Relaxed structures: Sc(0001) on C-ended Ti3AlC(001) (antiperovskite structure)

The metal film is strained to fit the substrate, and the learned potential PET-MAD placed it. DFT then relaxed the substrate's upper half and the film's two nearest planes, with the rest of the film rigid.

The substrate's slab alone (10 Al, 10 C and 30 Ti atoms), relaxed in r2SCAN+rVV10:
50
Lattice="4.1604 4.1604 0 -8.3208 12.4811 0 0 0 27.4754" pbc="T T F"
Ti 2.08 2.08 5.5
Ti -2.081 6.241 5.5
Ti 2.08 6.24 5.5
Ti -6.241 10.401 5.5
Ti -2.081 10.401 5.5
Al 0 0 5.611
Al 0 4.16 5.611
Al -4.16 8.321 5.611
Al 0 8.321 5.611
Al -4.16 12.481 5.611
Ti 0 2.08 7.549
C 2.08 2.08 7.549
Ti -2.08 4.16 7.549
Ti 2.08 4.16 7.549
Ti -4.16 6.24 7.549
C -2.08 6.241 7.549
Ti 0 6.24 7.549
C 2.08 6.24 7.549
Ti -2.08 8.321 7.549
C -6.241 10.401 7.549
Ti -4.16 10.401 7.549
C -2.08 10.401 7.549
Ti -6.241 12.481 7.549
Ti -2.08 12.481 7.549
Ti -4.16 14.561 7.549
Ti 2.08 2.08 9.615
Al 0 4.16 9.636
Al 4.16 4.16 9.636
Ti -2.081 6.24 9.615
Ti 2.08 6.24 9.615
Al -4.161 8.32 9.636
Al -0.001 8.32 9.636
Ti -6.241 10.401 9.615
Ti -2.081 10.401 9.615
Al -4.161 12.481 9.636
Ti -0.001 2.08 11.552
Ti -2.081 4.16 11.551
Ti 2.08 4.16 11.551
Ti -0.001 6.24 11.552
Ti -2.081 8.32 11.551
Ti -4.161 10.401 11.552
Ti -0.001 10.401 11.552
Ti -6.241 12.481 11.551
Ti -2.081 12.481 11.551
Ti -4.161 14.561 11.552
C 2.079 2.08 11.861
C -2.081 6.24 11.861
C 2.079 6.24 11.861
C -6.241 10.401 11.861
C -2.081 10.401 11.861

The strained film alone (36 Sc atoms), relaxed in r2SCAN+rVV10:
36
Lattice="4.1604 4.1604 0 -8.3208 12.4811 0 0 0 27.4754" pbc="T T F"
Sc -0.394 0.76 14.21
Sc 0.531 3.995 14.21
Sc -1.781 6.307 14.21
Sc 1.455 7.231 14.21
Sc -4.092 8.618 14.21
Sc -0.856 9.543 14.21
Sc -6.403 10.929 14.21
Sc -3.167 11.854 14.21
Sc -5.479 14.165 14.21
Sc -0.809 2.661 16.734
Sc 2.427 3.586 16.734
Sc -3.121 4.972 16.734
Sc 0.115 5.897 16.734
Sc -2.196 8.208 16.734
Sc -4.507 10.52 16.734
Sc -1.272 11.444 16.734
Sc -6.819 12.831 16.734
Sc -3.583 13.755 16.734
Sc -0.372 0.784 19.335
Sc 0.553 4.02 19.335
Sc -1.759 6.332 19.335
Sc 1.477 7.256 19.335
Sc -4.07 8.643 19.335
Sc -0.834 9.567 19.335
Sc -6.381 10.954 19.335
Sc -3.146 11.879 19.335
Sc -5.457 14.19 19.335
Sc -0.834 2.633 21.928
Sc 2.402 3.558 21.928
Sc -3.146 4.945 21.928
Sc 0.09 5.869 21.928
Sc -2.221 8.181 21.928
Sc -4.532 10.492 21.928
Sc -1.296 11.416 21.928
Sc -6.844 12.803 21.928
Sc -3.608 13.728 21.928
